Relaxed surfaces of ZnIn3N4 (P-43m)

Miller indices refer to the conventional cell with roughly a = 4.9 Å. A slab's termination, or an adsorbate's site, needn't be the most stable one. Unless it was free, the lattice is the bulk crystal's, which may come from another functional.

A (331) slab (30 In, 40 N and 10 Zn atoms), relaxed in r2SCAN with the first 28 atoms held:
80
Lattice="6.9207 0 0 3.4604 15.0833 0 0 0 25.48" pbc="T T F"
In 3.46 3.175 10.808
Zn 6.921 3.175 10.808
In 5.191 10.717 10.808
In 8.651 10.717 10.808
N 3.46 14.259 11.574
N 1.663 6.794 11.661
N 5.257 6.794 11.661
N 6.921 14.228 11.704
In 1.73 0.397 11.931
In 5.191 0.397 11.931
In 3.46 7.939 11.931
Zn 6.921 7.939 11.931
N 6.921 3.939 12.697
N 3.46 3.908 12.827
N 5.257 11.557 12.783
N 8.584 11.557 12.783
In 1.73 5.16 13.053
In 5.191 5.16 13.053
In 3.46 12.702 13.053
Zn 6.921 12.702 13.053
N 6.921 8.702 13.819
N 1.797 1.237 13.906
N 5.124 1.237 13.906
N 3.46 8.671 13.95
Zn 3.46 2.382 14.176
In 6.921 2.382 14.176
In 5.191 9.923 14.176
In 8.651 9.923 14.176
N 3.46 10.203 7.015
N 1.81 3.002 7.246
N 5.108 3.003 7.243
In 6.919 3.846 7.586
In 5.088 11.296 7.62
In 8.754 11.296 7.618
Zn 3.459 3.732 7.681
N 3.46 0.088 8.347
N 1.82 7.712 8.348
N 5.102 7.712 8.351
N 6.919 0.014 8.479
In 1.714 1.213 8.47
In 5.205 1.217 8.473
Zn 3.461 8.695 8.487
In 6.922 8.584 8.651
N 3.46 4.776 9.341
N 5.142 12.369 9.393
N 8.7 12.368 9.393
N 6.921 4.783 9.477
In 1.739 6.015 9.653
In 5.182 6.014 9.653
Zn 3.46 13.553 9.658
In 6.922 13.555 9.669
N 3.46 9.504 10.419
N 1.652 2.044 10.533
N 5.267 2.046 10.536
N 6.921 9.502 10.578
N 1.81 6.021 15.043
N 6.806 13.465 15.01
N 5.152 5.97 15.075
In 8.555 14.611 15.129
N 3.411 13.461 15.16
Zn 3.488 7.143 15.313
In 6.926 7.149 15.3
In 5.131 14.725 15.322
Zn 3.442 11.759 16.127
In 1.883 4.343 16.209
In 6.894 11.778 16.229
N 3.566 3.078 16.287
N 7.037 3.124 16.337
In 5.264 4.288 16.272
N 5.091 10.735 16.307
N 8.704 10.745 16.302
Zn 0.725 1.509 17.192
N 3.455 7.695 17.291
N 6.919 7.855 17.355
In 5.13 8.849 17.369
In 8.705 8.855 17.361
N 8.106 15.003 17.503
In 3.191 1.781 17.988
N 5.645 0.115 18.119
N 6.646 0.362 18.661

A (111) slab (12 In, 16 N and 4 Zn atoms), relaxed in r2SCAN with the first 16 atoms held:
32
Lattice="6.9207 0 0 3.4604 5.9935 0 0 0 23.6044" pbc="T T F"
N 6.921 3.996 9.995
N 1.797 1.038 10.105
N 5.124 1.038 10.105
N 3.46 3.918 10.105
Zn 3.46 1.998 10.784
In 6.921 1.998 10.784
In 5.191 4.995 10.784
In 8.651 4.995 10.784
N 3.46 1.998 12.821
N 6.921 1.921 12.93
N 5.124 5.033 12.93
N 8.718 5.033 12.93
Zn 0 0 13.609
In 3.46 0 13.609
In 1.73 2.997 13.609
In 5.191 2.997 13.609
N 0 0 7.41
N 5.293 3.056 7.526
N 8.549 3.056 7.526
N 6.921 5.876 7.526
In 1.74 1.005 7.906
In 5.18 1.005 7.906
In 3.46 3.984 7.906
Zn 6.921 3.996 7.957
N 0 0 15.82
N 5.258 3.036 15.938
N 8.583 3.036 15.938
N 6.921 5.915 15.938
Zn 6.921 3.996 16.156
In 1.733 1.001 16.331
In 5.188 1.001 16.331
In 3.46 3.992 16.331

A (221) slab (21 In, 28 N and 7 Zn atoms), relaxed in r2SCAN with the first 21 atoms held:
56
Lattice="6.9207 0 0 3.4604 10.3811 0 0 0 25.4297" pbc="T T F"
N 3.46 9.737 10.559
In 1.73 0.577 10.919
In 5.191 0.577 10.919
N 5.124 6.965 11.343
N 8.718 6.965 11.343
Zn 3.46 8.074 11.735
In 6.921 8.074 11.735
N 3.46 4.015 12.064
N 6.921 3.97 12.19
In 1.73 5.191 12.55
In 5.191 5.191 12.55
N 1.663 1.198 12.974
N 5.257 1.198 12.974
In 3.46 2.307 13.366
Zn 6.921 2.307 13.366
N 3.46 8.629 13.695
N 6.921 8.584 13.821
In 5.191 9.804 14.182
In 8.651 9.804 14.182
N 5.257 5.812 14.605
N 8.584 5.812 14.605
N 6.921 0.722 7.205
N 3.46 0.551 7.327
In 1.764 1.566 7.769
In 5.157 1.566 7.769
N 5.279 8.259 8.298
N 8.562 8.259 8.298
In 3.46 9.277 8.371
Zn 6.921 9.256 8.454
N 6.921 5.247 9.003
N 3.46 5.165 9.117
In 5.177 6.376 9.223
In 8.665 6.376 9.223
N 1.811 2.384 9.725
N 5.109 2.384 9.725
Zn 3.46 3.497 10.106
In 6.921 3.478 10.107
N 6.921 9.795 10.454
Zn 6.921 6.803 14.62
In 3.46 6.916 14.957
N 6.921 2.9 15.36
N 3.46 2.851 15.47
In 1.726 4.051 15.891
In 5.195 4.051 15.891
Zn 3.46 1.107 16.299
N 1.803 0.028 16.36
N 5.118 0.028 16.36
In 6.921 1.121 16.388
N 3.46 7.468 17.147
In 5.228 8.567 17.393
In 8.614 8.567 17.393
N 1.786 4.768 17.904
N 5.134 4.768 17.904
Zn 3.46 5.6 17.959
In 6.921 5.682 18.236
N 6.921 7.8 18.23

A (110) slab (9 In, 12 N and 3 Zn atoms), relaxed in r2SCAN with the first 8 atoms held:
24
Lattice="4.8937 0 0 0 6.9207 0 0 0 23.0578" pbc="T T F"
N 1.176 3.46 10.63
In 2.447 1.73 10.697
In 2.447 5.191 10.697
N 1.176 0 10.764
Zn 0 0 12.427
N 3.718 1.663 12.427
In 0 3.46 12.427
N 3.718 5.257 12.427
N 1.253 0 7.173
N 1.139 3.46 7.273
In 2.265 1.767 7.4
In 2.265 5.154 7.4
In 4.888 0 8.948
N 3.729 1.803 8.939
Zn 4.888 3.46 8.945
N 3.729 5.118 8.939
N 1.228 0 14.106
In 2.471 1.729 14.199
N 1.203 3.46 14.232
In 2.471 5.191 14.199
Zn 4.688 3.46 15.613
In 4.763 0 15.725
N 3.852 1.812 15.868
N 3.852 5.108 15.868
